Relaxed structures from a DFT study of Mg at the coincidence interface of Cu(111) with β-Si3N4(0001)

They can include metastable forms and reference structures, such as a clean host or a free molecule. Learned potentials proposed many of the starting structures, and made any amorphous part.

A periodic cell (Cu60MgN32Si24), relaxed in r2SCAN with the first 23 atoms held:
117
Lattice="7.5849 0 0 -3.7924 6.5687 0 0 0 25.8632" pbc="T T T"
N 2.398 0.211 22.353
N 6.218 1.977 22.353
Si 0.215 2.674 22.405
N 0.006 4.386 22.438
N 2.779 4.402 22.353
Si -1.581 5.061 22.405
Si 1.384 5.423 22.405
Si 2.376 1.151 23.797
Si 5.415 1.488 23.797
N 1.024 2.183 23.835
N 3.799 2.197 23.798
Si 3.604 3.951 23.797
N -2.411 4.607 23.835
N 1.406 6.37 23.835
Cu 0.073 2.855 25.473
Cu -1.353 5.094 25.473
Cu 1.299 5.21 25.473
Cu 3.699 0.677 25.832
Cu 5.165 2.87 25.832
Cu 2.532 3.043 25.832
Cu 1.276 0.68 25.851
Cu 6.373 0.77 25.851
Cu 3.747 5.14 25.851
Cu 0.007 4.386 1.658
Cu 1.266 2.21 1.94
Cu -2.507 4.383 1.94
Cu 1.26 6.564 1.941
Cu 0.006 0.007 2.001
Cu -1.214 2.216 1.964
Cu 3.799 2.197 1.974
Cu 2.495 4.415 1.962
Cu -1.262 6.527 1.963
Cu 0.009 1.476 4.018
Cu 2.527 1.461 3.999
Cu 5.069 1.468 3.999
Cu -1.242 3.675 3.968
Cu 1.244 3.668 3.964
Cu 3.792 3.666 3.997
Cu -2.521 5.84 4.017
Cu 0.007 5.823 3.968
Cu 2.522 5.849 4.016
Cu 3.798 0.727 6.036
Cu 2.517 2.933 6.034
Cu 5.067 2.939 6.035
Cu 1.264 0.739 6.061
Cu 6.324 0.74 6.062
Cu 0 2.936 6.061
Cu -1.258 5.118 6.061
Cu 1.261 5.115 6.06
Cu 3.793 5.121 6.06
Cu -0.002 0.012 8.125
Cu 2.524 0.023 8.117
Cu 5.065 0.014 8.108
Cu 1.259 2.192 8.107
Cu 3.79 2.201 8.061
Cu 6.309 2.195 8.117
Cu -2.538 4.4 8.107
Cu -0.003 4.391 8.115
Cu 2.535 4.386 8.117
Cu -1.27 3.684 10.133
Cu 1.241 3.653 10.134
Cu 0.012 5.843 10.133
Cu -0.047 1.493 10.19
Cu 2.542 1.502 10.163
Cu 5.018 1.475 10.166
Cu 3.804 3.633 10.164
Cu 2.528 5.804 10.191
Cu -2.496 5.881 10.188
Cu 3.748 0.633 12.21
Cu 6.191 0.59 12.165
Cu 1.197 0.929 12.163
Cu 5.176 2.949 12.21
Cu 2.455 3.024 12.209
Cu 3.989 5.086 12.164
Si 0.325 2.679 13.539
Si -1.64 4.968 13.537
Si 1.327 5.524 13.539
N 0.004 4.391 13.567
N 2.375 0.135 13.689
N 6.295 2.006 13.691
N 2.715 4.46 13.69
Mg 0.004 0.011 14.457
N 3.797 2.199 14.998
Si 2.469 1.127 15.083
Si 5.39 1.587 15.084
N 0.977 2.037 15.126
Si 3.531 3.886 15.083
N -2.52 4.723 15.125
N 1.556 6.408 15.126
N 0.005 4.389 16.48
N 2.437 0.22 16.565
N 6.191 2.011 16.566
Si 0.206 2.673 16.561
N 2.763 4.366 16.565
Si -1.583 5.072 16.56
Si 1.39 5.421 16.561
Si 2.416 1.169 18.019
Si 5.38 1.517 18.02
N 1.005 2.175 18.009
N 3.797 2.198 17.988
Si 3.596 3.91 18.019
N -2.412 4.628 18.008
N 1.422 6.361 18.009
N 0.005 4.387 19.446
N 2.392 0.225 19.461
N 6.21 1.966 19.462
Si 0.205 2.672 19.477
N 2.792 4.402 19.461
Si -1.58 5.072 19.476
Si 1.391 5.418 19.476
Si 2.409 1.17 20.921
Si 5.382 1.508 20.921
N 1.011 2.187 20.918
N 3.798 2.197 20.918
Si 3.603 3.913 20.921
N -2.401 4.615 20.918
N 1.407 6.357 20.918

A periodic cell (Cu59MgN32Si24), relaxed in r2SCAN with the first 23 atoms held:
116
Lattice="7.5849 0 0 -3.7924 6.5687 0 0 0 25.8632" pbc="T T T"
N 2.398 0.211 22.353
N 6.218 1.977 22.353
Si 0.215 2.674 22.405
N 0.006 4.386 22.438
N 2.779 4.402 22.353
Si -1.581 5.061 22.405
Si 1.384 5.423 22.405
Si 2.376 1.151 23.797
Si 5.415 1.488 23.797
N 1.024 2.183 23.835
N 3.799 2.197 23.798
Si 3.604 3.951 23.797
N -2.411 4.607 23.835
N 1.406 6.37 23.835
Cu 0.073 2.855 25.473
Cu -1.353 5.094 25.473
Cu 1.299 5.21 25.473
Cu 3.699 0.677 25.832
Cu 5.165 2.87 25.832
Cu 2.532 3.043 25.832
Cu 1.276 0.68 25.851
Cu 6.373 0.77 25.851
Cu 3.747 5.14 25.851
Cu 0.025 4.381 1.663
Cu 1.286 2.203 1.944
Cu -2.49 4.378 1.939
Cu 1.278 6.559 1.94
Cu 0.022 0.002 2.001
Cu -1.195 2.211 1.957
Cu 3.818 2.19 1.977
Cu 2.516 4.407 1.965
Cu -1.246 6.522 1.961
Cu 0.042 1.465 4.016
Cu 2.56 1.451 4.005
Cu 5.105 1.458 4.002
Cu -1.21 3.662 3.961
Cu 1.282 3.655 3.97
Cu 3.827 3.655 4.002
Cu -2.489 5.831 4.015
Cu 0.04 5.814 3.965
Cu 2.556 5.839 4.015
Cu 3.845 0.715 6.042
Cu 5.114 2.921 6.043
Cu -1.209 5.101 6.044
Cu 1.309 0.722 6.066
Cu 6.377 0.722 6.064
Cu 0.049 2.916 6.055
Cu 2.568 2.919 6.05
Cu 1.314 5.101 6.053
Cu 3.841 5.109 6.062
Cu 5.133 0 8.103
Cu -1.214 2.162 8.119
Cu 1.319 2.167 8.113
Cu 3.852 2.182 8.088
Cu -2.471 4.388 8.093
Cu 0.072 4.366 8.081
Cu 2.603 4.378 8.129
Cu -1.212 6.56 8.109
Cu -3.73 6.558 8.153
Cu 1.347 3.618 10.127
Cu -1.171 3.66 10.07
Cu 0.095 5.792 10.082
Cu 2.604 1.449 10.168
Cu 0.03 1.476 10.228
Cu 5.078 1.452 10.208
Cu 3.898 3.643 10.173
Cu -2.42 5.846 10.238
Cu 2.584 5.809 10.234
Cu 3.811 0.411 12.172
Cu 6.248 0.591 12.234
Cu 1.201 0.904 12.235
Cu 5.365 3.055 12.157
Cu 4.023 5.157 12.233
Mg 2.763 2.876 12.452
N 0.017 4.35 13.527
N 2.433 0.144 13.649
N 6.207 2.013 13.649
Si 0.241 2.6 13.627
Si -1.614 4.99 13.634
Si 1.349 5.495 13.638
N 2.748 4.495 13.682
N 3.746 2.229 14.914
Si 2.397 1.13 15.083
Si 5.351 1.542 15.067
N 1.004 2.15 15.137
Si 3.57 3.965 15.094
N -2.411 4.595 15.14
N 1.348 6.397 15.14
N 6.168 1.985 16.545
N 0.001 4.382 16.537
N 2.398 0.223 16.561
Si 0.18 2.666 16.563
N 2.781 4.418 16.565
Si -1.579 5.069 16.573
Si 1.373 5.428 16.57
Si 2.397 1.171 18.008
Si 5.365 1.518 18.006
N 0.987 2.173 18.016
N 3.78 2.206 17.977
Si 3.59 3.922 18.011
N -2.414 4.624 18.023
N 1.399 6.367 18.025
N 2.387 0.227 19.461
N 6.196 1.972 19.458
Si 0.194 2.673 19.475
N 0 4.388 19.474
N 2.786 4.406 19.464
Si -1.583 5.074 19.477
Si 1.383 5.42 19.478
Si 2.404 1.171 20.912
Si 5.377 1.509 20.913
N 1.004 2.184 20.923
N 3.793 2.199 20.928
Si 3.601 3.915 20.912
N -2.406 4.618 20.927
N 1.406 6.359 20.928

A periodic cell (Cu59MgN32Si24), relaxed in r2SCAN with the first 23 atoms held:
116
Lattice="7.5849 0 0 -3.7924 6.5687 0 0 0 25.8632" pbc="T T T"
N 2.398 0.211 22.353
N 6.218 1.977 22.353
Si 0.215 2.674 22.405
N 0.006 4.386 22.438
N 2.779 4.402 22.353
Si -1.581 5.061 22.405
Si 1.384 5.423 22.405
Si 2.376 1.151 23.797
Si 5.415 1.488 23.797
N 1.024 2.183 23.835
N 3.799 2.197 23.798
Si 3.604 3.951 23.797
N -2.411 4.607 23.835
N 1.406 6.37 23.835
Cu 0.073 2.855 25.473
Cu -1.353 5.094 25.473
Cu 1.299 5.21 25.473
Cu 3.699 0.677 25.832
Cu 5.165 2.87 25.832
Cu 2.532 3.043 25.832
Cu 1.276 0.68 25.851
Cu 6.373 0.77 25.851
Cu 3.747 5.14 25.851
Cu -0.021 4.401 1.668
Cu 5.026 0.012 1.95
Cu 1.236 2.227 1.942
Cu 7.567 0.02 2.008
Cu -1.244 2.229 1.972
Cu 3.77 2.213 1.981
Cu -2.535 4.395 1.951
Cu 2.465 4.43 1.959
Cu -1.288 6.547 1.972
Cu -0.043 1.507 4.026
Cu 2.472 1.496 4.014
Cu 5.015 1.496 4.007
Cu -1.294 3.7 3.986
Cu 1.194 3.696 3.979
Cu 3.736 3.694 4.01
Cu -2.572 5.868 4.029
Cu -0.044 5.854 3.988
Cu 2.468 5.876 4.021
Cu 1.182 0.788 6.073
Cu 3.722 0.776 6.054
Cu 6.248 0.781 6.064
Cu -0.069 2.977 6.089
Cu 2.443 2.977 6.077
Cu 4.988 2.974 6.051
Cu -1.331 5.158 6.077
Cu 1.188 5.151 6.088
Cu 3.708 5.164 6.067
Cu 2.407 0.088 8.108
Cu 4.972 0.067 8.114
Cu 7.479 0.062 8.128
Cu 6.221 2.237 8.126
Cu 3.699 2.254 8.113
Cu 4.93 4.456 8.09
Cu 1.168 2.266 8.181
Cu -0.086 4.434 8.16
Cu 2.419 4.431 8.2
Cu -1.449 3.748 10.079
Cu -0.144 5.953 10.078
Cu -0.14 1.512 10.205
Cu 4.94 1.528 10.214
Cu 2.457 1.566 10.207
Cu 3.687 3.701 10.218
Cu -2.632 5.932 10.192
Cu 2.405 5.896 10.223
Mg 0.976 3.763 10.863
Cu 3.805 0.582 12.22
Cu 6.246 0.61 12.243
Cu 1.203 0.932 12.215
Cu 5.248 3.008 12.217
Cu 3.966 5.133 12.232
Cu 2.734 2.855 12.417
N 0.064 4.363 13.403
N 2.448 0.135 13.638
Si 0.311 2.622 13.625
Si -1.603 4.986 13.586
Si 1.415 5.492 13.616
N 6.27 2.03 13.66
N 2.763 4.409 13.675
N 3.813 2.187 14.973
Si 2.442 1.121 15.068
Si 5.415 1.522 15.073
N 1.058 2.161 15.128
Si 3.618 3.913 15.086
N -2.369 4.575 15.114
N 1.418 6.371 15.122
N 0.036 4.372 16.507
N 2.421 0.211 16.551
N 6.222 1.961 16.551
Si 0.223 2.656 16.558
N 2.823 4.395 16.554
Si -1.549 5.058 16.554
Si 1.419 5.406 16.556
Si 2.428 1.158 18.002
Si 5.398 1.502 18.002
N 1.023 2.17 18.015
N 3.813 2.189 17.983
Si 3.622 3.906 18.007
N -2.381 4.609 18.011
N 1.429 6.349 18.011
N 2.403 0.219 19.459
N 6.22 1.958 19.458
Si 0.216 2.665 19.471
N 0.019 4.38 19.467
N 2.808 4.398 19.456
Si -1.565 5.065 19.472
Si 1.403 5.411 19.47
Si 2.414 1.167 20.91
Si 5.388 1.504 20.909
N 1.015 2.183 20.926
N 3.804 2.194 20.928
Si 3.61 3.911 20.912
N -2.396 4.614 20.923
N 1.415 6.353 20.922

A periodic cell (Cu59MgN32Si24), relaxed in r2SCAN with the first 23 atoms held:
116
Lattice="7.5849 0 0 -3.7924 6.5687 0 0 0 25.8632" pbc="T T T"
N 2.398 0.211 22.353
N 6.218 1.977 22.353
Si 0.215 2.674 22.405
N 0.006 4.386 22.438
N 2.779 4.402 22.353
Si -1.581 5.061 22.405
Si 1.384 5.423 22.405
Si 2.376 1.151 23.797
Si 5.415 1.488 23.797
N 1.024 2.183 23.835
N 3.799 2.197 23.798
Si 3.604 3.951 23.797
N -2.411 4.607 23.835
N 1.406 6.37 23.835
Cu 0.073 2.855 25.473
Cu -1.353 5.094 25.473
Cu 1.299 5.21 25.473
Cu 3.699 0.677 25.832
Cu 5.165 2.87 25.832
Cu 2.532 3.043 25.832
Cu 1.276 0.68 25.851
Cu 6.373 0.77 25.851
Cu 3.747 5.14 25.851
Cu 0.029 4.38 1.664
Cu 1.29 2.203 1.946
Cu -2.485 4.378 1.939
Cu 1.281 6.555 1.941
Cu 0.026 0.001 2.003
Cu -1.19 2.211 1.959
Cu 3.823 2.191 1.976
Cu 2.522 4.406 1.967
Cu -1.241 6.52 1.961
Cu 2.569 1.447 3.998
Cu 0.05 1.465 4.019
Cu 5.113 1.455 3.999
Cu -1.201 3.663 3.97
Cu 1.288 3.655 3.972
Cu 3.838 3.655 4
Cu -2.479 5.828 4.018
Cu 0.047 5.812 3.972
Cu 2.563 5.838 4.019
Cu 3.855 0.714 6.042
Cu 2.583 2.913 6.028
Cu 5.128 2.921 6.045
Cu 1.327 0.723 6.061
Cu 6.386 0.724 6.064
Cu 0.06 2.92 6.066
Cu -1.199 5.103 6.072
Cu 1.317 5.097 6.062
Cu 3.857 5.105 6.062
Cu 2.602 0.004 8.143
Cu -1.195 2.174 8.131
Cu 1.35 2.179 8.096
Cu 3.866 2.183 8.077
Cu -2.457 4.376 8.127
Cu 0.067 4.369 8.134
Cu 2.612 4.356 8.096
Cu -3.702 6.562 8.114
Cu 1.344 6.563 8.1
Cu 1.337 3.642 10.137
Cu 2.639 5.789 10.118
Cu 5.107 1.444 10.171
Cu 0.107 1.47 10.162
Cu 2.64 1.487 10.197
Cu -1.183 3.638 10.181
Cu 3.885 3.62 10.178
Cu -2.402 5.843 10.236
Cu 0.114 5.816 10.155
Cu 3.843 0.552 12.246
Mg 6.402 0.652 12.25
Cu 1.333 0.932 12.214
Cu 5.129 2.94 12.239
Cu 2.481 3.047 12.24
Cu 4.03 5.056 12.187
N -0.051 4.349 13.538
Si 0.26 2.642 13.638
N 2.692 4.506 13.626
Si -1.669 5.006 13.62
N 2.438 0.154 13.659
N 6.221 2.042 13.686
Si 1.236 5.482 13.664
N 3.763 2.234 14.974
Si 2.409 1.155 15.079
Si 5.359 1.554 15.091
N 1.017 2.18 15.135
Si 3.536 3.959 15.061
N -2.457 4.626 15.129
N 1.345 6.4 15.152
N -0.02 4.392 16.532
N 2.386 0.234 16.555
N 6.182 1.98 16.563
Si 0.182 2.677 16.566
N 2.76 4.413 16.553
Si -1.604 5.082 16.559
Si 1.361 5.43 16.578
Si 2.396 1.175 18.005
Si 5.364 1.52 18.014
N 0.992 2.186 18.018
N 3.78 2.207 17.988
Si 3.58 3.922 17.999
N -2.426 4.631 18.017
N 1.393 6.368 18.032
N 2.381 0.229 19.459
N 6.198 1.971 19.464
Si 0.194 2.677 19.476
N -0.007 4.39 19.476
N 2.781 4.406 19.462
Si -1.591 5.075 19.471
Si 1.378 5.42 19.481
Si 2.403 1.171 20.91
Si 5.376 1.509 20.914
N 1.005 2.187 20.925
N 3.792 2.199 20.932
Si 3.599 3.916 20.908
N -2.408 4.62 20.927
N 1.404 6.359 20.931

A periodic cell (Cu59MgN32Si24), relaxed in r2SCAN with the first 23 atoms held:
116
Lattice="7.5849 0 0 -3.7924 6.5687 0 0 0 25.8632" pbc="T T T"
N 2.398 0.211 22.353
N 6.218 1.977 22.353
Si 0.215 2.674 22.405
N 0.006 4.386 22.438
N 2.779 4.402 22.353
Si -1.581 5.061 22.405
Si 1.384 5.423 22.405
Si 2.376 1.151 23.797
Si 5.415 1.488 23.797
N 1.024 2.183 23.835
N 3.799 2.197 23.798
Si 3.604 3.951 23.797
N -2.411 4.607 23.835
N 1.406 6.37 23.835
Cu 0.073 2.855 25.473
Cu -1.353 5.094 25.473
Cu 1.299 5.21 25.473
Cu 3.699 0.677 25.832
Cu 5.165 2.87 25.832
Cu 2.532 3.043 25.832
Cu 1.276 0.68 25.851
Cu 6.373 0.77 25.851
Cu 3.747 5.14 25.851
Cu -0.01 4.374 1.665
Cu 1.247 2.202 1.939
Cu 5.059 4.369 1.948
Cu 1.245 6.552 1.942
Cu -1.236 2.203 1.97
Cu 3.782 2.186 1.977
Cu 2.48 4.405 1.962
Cu -1.279 6.514 1.958
Cu 3.784 6.566 2.004
Cu 2.49 1.44 3.993
Cu 5.033 1.445 4.008
Cu -0.028 1.457 4.019
Cu 1.211 3.648 3.967
Cu 3.758 3.644 4.007
Cu -1.28 3.651 3.983
Cu -2.554 5.816 4.019
Cu -0.028 5.802 3.971
Cu 2.489 5.829 4.021
Cu 1.21 0.708 6.05
Cu 3.74 0.703 6.037
Cu 2.471 2.897 6.037
Cu 6.275 0.711 6.071
Cu -0.05 2.906 6.071
Cu 5.017 2.905 6.061
Cu -1.307 5.086 6.072
Cu 1.213 5.086 6.065
Cu 3.746 5.09 6.069
Cu 1.2 2.143 8.1
Cu 3.731 2.163 8.095
Cu 2.477 4.33 8.117
Cu -0.059 4.356 8.127
Cu 4.986 4.364 8.132
Cu 3.727 6.542 8.133
Cu -1.353 6.563 8.113
Cu 1.189 6.558 8.102
Cu 6.256 2.149 8.15
Cu 1.141 3.55 10.136
Cu -0.154 5.811 10.116
Cu -0.07 1.443 10.234
Cu 2.474 1.464 10.196
Cu 4.963 1.46 10.216
Cu -1.331 3.632 10.159
Cu 3.764 3.593 10.213
Cu -2.58 5.825 10.235
Mg 2.367 5.752 10.342
Cu 3.793 0.625 12.22
Cu 1.183 0.88 12.249
Cu 2.416 3.011 12.225
Cu 6.259 0.674 12.315
Cu 5.143 2.984 12.261
Cu 3.977 5.122 12.304
N 0.032 4.419 13.494
N 2.445 0.178 13.648
Si 0.298 2.689 13.627
Si -1.603 5.029 13.627
Si 1.398 5.515 13.621
N 6.253 2.103 13.689
N 2.724 4.394 13.665
N 3.811 2.208 15.002
Si 2.432 1.16 15.077
Si 5.41 1.552 15.092
N 1.046 2.194 15.128
Si 3.593 3.923 15.085
N -2.406 4.618 15.127
N 1.428 6.399 15.128
N 0.018 4.4 16.523
N 2.41 0.237 16.554
N 6.218 1.986 16.568
Si 0.216 2.684 16.564
N 2.802 4.406 16.557
Si -1.567 5.085 16.564
Si 1.406 5.429 16.56
Si 2.421 1.176 18.007
Si 5.392 1.52 18.011
N 1.019 2.191 18.02
N 3.807 2.205 17.996
Si 3.609 3.921 18.007
N -2.397 4.629 18.016
N 1.423 6.367 18.018
N 2.397 0.23 19.46
N 6.217 1.97 19.466
Si 0.212 2.678 19.475
N 0.011 4.391 19.473
N 2.799 4.408 19.46
Si -1.573 5.076 19.474
Si 1.396 5.422 19.473
Si 2.412 1.173 20.911
Si 5.384 1.508 20.911
N 1.014 2.188 20.928
N 3.801 2.2 20.933
Si 3.607 3.916 20.91
N -2.4 4.62 20.925
N 1.412 6.359 20.927

A periodic cell (Cu60MgN32Si24), relaxed in r2SCAN with the first 23 atoms held:
117
Lattice="7.5849 0 0 -3.7924 6.5687 0 0 0 25.8632" pbc="T T T"
N 2.398 0.211 22.353
N 6.218 1.977 22.353
Si 0.215 2.674 22.405
N 0.006 4.386 22.438
N 2.779 4.402 22.353
Si -1.581 5.061 22.405
Si 1.384 5.423 22.405
Si 2.376 1.151 23.797
Si 5.415 1.488 23.797
N 1.024 2.183 23.835
N 3.799 2.197 23.798
Si 3.604 3.951 23.797
N -2.411 4.607 23.835
N 1.406 6.37 23.835
Cu 0.073 2.855 25.473
Cu -1.353 5.094 25.473
Cu 1.299 5.21 25.473
Cu 3.699 0.677 25.832
Cu 5.165 2.87 25.832
Cu 2.532 3.043 25.832
Cu 1.276 0.68 25.851
Cu 6.373 0.77 25.851
Cu 3.747 5.14 25.851
Cu 0.006 4.386 1.65
Cu -1.21 2.218 1.939
Cu 1.267 2.211 1.918
Cu -2.507 4.382 1.918
Cu 2.493 4.418 1.938
Cu -1.263 6.525 1.938
Cu 1.26 6.566 1.919
Cu 0.006 0.007 1.981
Cu 3.799 2.197 1.958
Cu -1.245 3.673 3.927
Cu 1.247 3.668 3.924
Cu 0.006 5.827 3.927
Cu 0.009 1.478 3.969
Cu 2.526 1.462 3.965
Cu 5.069 1.47 3.966
Cu 3.791 3.667 3.964
Cu -2.522 5.84 3.968
Cu 2.521 5.851 3.968
Cu 1.251 0.734 5.994
Cu 3.795 0.738 5.995
Cu 6.335 0.735 5.996
Cu -0.001 2.933 5.984
Cu 2.524 2.932 5.994
Cu 5.059 2.935 5.995
Cu -1.263 5.121 5.984
Cu 1.264 5.119 5.984
Cu 3.793 5.137 5.993
Cu 2.483 0.031 8.016
Cu 5.095 0.026 8.01
Cu 1.253 2.164 8.008
Cu 6.323 2.158 8.021
Cu -0.004 4.393 7.984
Cu 2.562 4.419 8.018
Cu 5.025 4.421 8.008
Cu -0.002 0.013 8.127
Cu 3.791 2.202 8.067
Cu -1.356 3.617 9.895
Cu 1.343 3.615 9.891
Cu -0.006 5.955 9.89
Cu -0.025 1.507 10.22
Cu 2.524 1.491 10.163
Cu 5.036 1.47 10.168
Cu 3.8 3.655 10.165
Cu 2.504 5.82 10.22
Cu -2.497 5.857 10.217
Mg -0.004 4.401 11.676
Cu 3.759 0.593 12.188
Cu 6.216 0.597 12.245
Cu 1.187 0.906 12.245
Cu 2.406 3.038 12.188
Cu 5.207 2.987 12.189
Cu 3.971 5.11 12.246
N 2.413 0.17 13.68
N 6.247 2.026 13.681
Si 0.293 2.609 13.71
N 0.004 4.394 13.655
N 2.725 4.412 13.681
Si -1.688 5.035 13.71
Si 1.408 5.534 13.711
N 3.797 2.2 15.023
Si 2.435 1.141 15.111
Si 5.396 1.554 15.111
Si 3.558 3.909 15.111
N 1.046 2.168 15.193
N -2.444 4.601 15.193
N 1.411 6.406 15.194
N 2.411 0.219 16.585
N 6.206 1.992 16.586
Si 0.207 2.677 16.608
N 0.005 4.39 16.565
N 2.773 4.391 16.586
Si -1.581 5.071 16.608
Si 1.387 5.422 16.608
Si 2.416 1.166 18.029
Si 5.383 1.52 18.03
N 1.014 2.178 18.049
N 3.797 2.199 18.012
Si 3.593 3.912 18.029
N -2.414 4.621 18.048
N 1.416 6.368 18.049
N 2.395 0.222 19.477
N 6.211 1.972 19.478
Si 0.206 2.675 19.495
N 0.005 4.388 19.489
N 2.787 4.401 19.477
Si -1.579 5.07 19.494
Si 1.388 5.418 19.494
Si 2.411 1.171 20.92
Si 5.38 1.509 20.92
N 1.014 2.185 20.936
N 3.798 2.197 20.937
Si 3.603 3.912 20.919
N -2.405 4.614 20.936
N 1.408 6.361 20.936

A periodic cell (Cu59MgN32Si24), relaxed in r2SCAN with the first 23 atoms held:
116
Lattice="7.5849 0 0 -3.7924 6.5687 0 0 0 25.8632" pbc="T T T"
N 2.398 0.211 22.353
N 6.218 1.977 22.353
Si 0.215 2.674 22.405
N 0.006 4.386 22.438
N 2.779 4.402 22.353
Si -1.581 5.061 22.405
Si 1.384 5.423 22.405
Si 2.376 1.151 23.797
Si 5.415 1.488 23.797
N 1.024 2.183 23.835
N 3.799 2.197 23.798
Si 3.604 3.951 23.797
N -2.411 4.607 23.835
N 1.406 6.37 23.835
Cu 0.073 2.855 25.473
Cu -1.353 5.094 25.473
Cu 1.299 5.21 25.473
Cu 3.699 0.677 25.832
Cu 5.165 2.87 25.832
Cu 2.532 3.043 25.832
Cu 1.276 0.68 25.851
Cu 6.373 0.77 25.851
Cu 3.747 5.14 25.851
Cu 0.007 4.383 1.663
Cu 1.266 2.207 1.943
Cu -2.51 4.38 1.94
Cu 1.261 6.56 1.946
Cu 0.005 0.004 2.006
Cu -1.215 2.21 1.962
Cu 3.799 2.193 1.978
Cu 2.497 4.411 1.966
Cu -1.263 6.525 1.963
Cu 0.005 1.47 4.022
Cu 2.524 1.455 4.005
Cu 5.069 1.46 4.007
Cu -1.245 3.668 3.958
Cu 1.245 3.663 3.971
Cu 3.791 3.662 4.004
Cu -2.525 5.833 4.021
Cu 0.007 5.817 3.974
Cu 2.52 5.844 4.03
Cu 3.796 0.716 6.043
Cu 2.518 2.929 6.042
Cu 5.069 2.931 6.035
Cu 1.256 0.727 6.063
Cu 6.323 0.729 6.086
Cu -0.011 2.932 6.051
Cu -1.261 5.099 6.051
Cu 1.261 5.106 6.082
Cu 3.789 5.115 6.083
Cu 5.055 0.005 8.142
Cu 1.233 2.198 8.076
Cu 3.808 2.198 8.056
Cu 6.309 2.181 8.14
Cu -0.012 4.379 8.126
Cu 5.046 4.379 8.118
Cu -1.279 6.546 8.095
Cu 0.001 0.004 8.173
Cu 2.536 4.375 8.162
Cu -0.051 1.482 10.247
Mg 2.52 1.48 10.186
Cu 5.055 1.452 10.218
Cu -1.271 3.661 10.157
Cu 1.22 3.677 10.166
Cu 3.817 3.658 10.221
Cu -2.527 5.809 10.241
Cu 0.01 5.808 10.172
Cu 2.509 5.816 10.258
Cu 5.132 2.966 12.246
Cu 3.805 0.634 12.295
Cu 6.241 0.606 12.26
Cu 1.169 0.862 12.278
Cu 2.401 3.018 12.275
Cu 3.944 5.117 12.263
N 0.001 4.399 13.506
Si 0.28 2.674 13.625
Si -1.637 5.014 13.62
Si 1.361 5.5 13.634
N 2.424 0.161 13.663
N 6.247 2.044 13.655
N 2.712 4.42 13.675
N 3.795 2.205 14.99
Si 2.417 1.155 15.083
Si 5.396 1.541 15.081
N 1.03 2.189 15.129
Si 3.575 3.924 15.086
N -2.42 4.603 15.129
N 1.398 6.393 15.135
N 0.006 4.394 16.529
N 2.396 0.231 16.557
N 6.205 1.98 16.558
Si 0.203 2.679 16.564
N 2.788 4.402 16.561
Si -1.58 5.078 16.562
Si 1.391 5.424 16.566
Si 2.41 1.172 18.008
Si 5.382 1.517 18.008
N 1.008 2.186 18.018
N 3.797 2.202 17.992
Si 3.599 3.917 18.009
N -2.406 4.624 18.018
N 1.413 6.364 18.021
N 2.391 0.227 19.461
N 6.21 1.969 19.462
Si 0.205 2.676 19.475
N 0.006 4.39 19.474
N 2.793 4.405 19.462
Si -1.579 5.074 19.474
Si 1.39 5.42 19.475
Si 2.409 1.171 20.911
Si 5.382 1.508 20.911
N 1.01 2.187 20.926
N 3.798 2.198 20.932
Si 3.604 3.915 20.911
N -2.402 4.618 20.926
N 1.409 6.358 20.927
